Relaxed crystal structures

AgGaI4 (I-4), relaxed in r2SCAN+rVV10:
{"group": "I-4", "cell": {"a": 6.292, "c": 11.612}, "sites": [["Ag", "2a", 0, 0, 0], ["Ga", "2c", 0, 0.5, 0.25], ["I", "8g", 0.2199, 0.2409, 0.3727]]}

NaGaCl4 (I-4), relaxed in r2SCAN+rVV10:
{"group": "I-4", "cell": {"a": 7.249, "c": 6.368}, "sites": [["Na", "2a", 0, 0, 0], ["Ga", "2c", 0, 0.5, 0.25], ["Cl", "8g", 0.1803, 0.3331, 0.0516]]}

LiTlCl4 (I-4), relaxed in r2SCAN+rVV10:
{"group": "I-4", "cell": {"a": 5.337, "c": 11.166}, "sites": [["Li", "2a", 0, 0, 0], ["Tl", "2c", 0, 0.5, 0.25], ["Cl", "8g", 0.2667, 0.2409, 0.1206]]}

ZnSO4 (I-4), relaxed in r2SCAN+rVV10:
{"group": "I-4", "cell": {"a": 4.747, "c": 7.532}, "sites": [["Zn", "2a", 0, 0, 0], ["S", "2c", 0, 0.5, 0.25], ["O", "8g", 0.1638, 0.3011, 0.1394]]}

LiInBr4 (I-4), relaxed in r2SCAN+rVV10:
{"group": "I-4", "cell": {"a": 5.733, "c": 11.373}, "sites": [["Li", "2a", 0, 0, 0], ["In", "2c", 0, 0.5, 0.25], ["Br", "8g", 0.2625, 0.2521, 0.1225]]}

ZnBeCl4 (I-4), relaxed in r2SCAN:
{"group": "I-4", "cell": {"a": 5.434, "c": 9.491}, "sites": [["Zn", "2a", 0, 0, 0], ["Be", "2c", 0, 0.5, 0.25], ["Cl", "8g", 0.2167, 0.2761, 0.1314]]}

LiGaCl4 (I-4), relaxed in r2SCAN:
{"group": "I-4", "cell": {"a": 5.669, "c": 10.082}, "sites": [["Li", "2a", 0, 0, 0], ["Ga", "2c", 0, 0.5, 0.25], ["Cl", "8g", 0.2239, 0.2744, 0.1267]]}
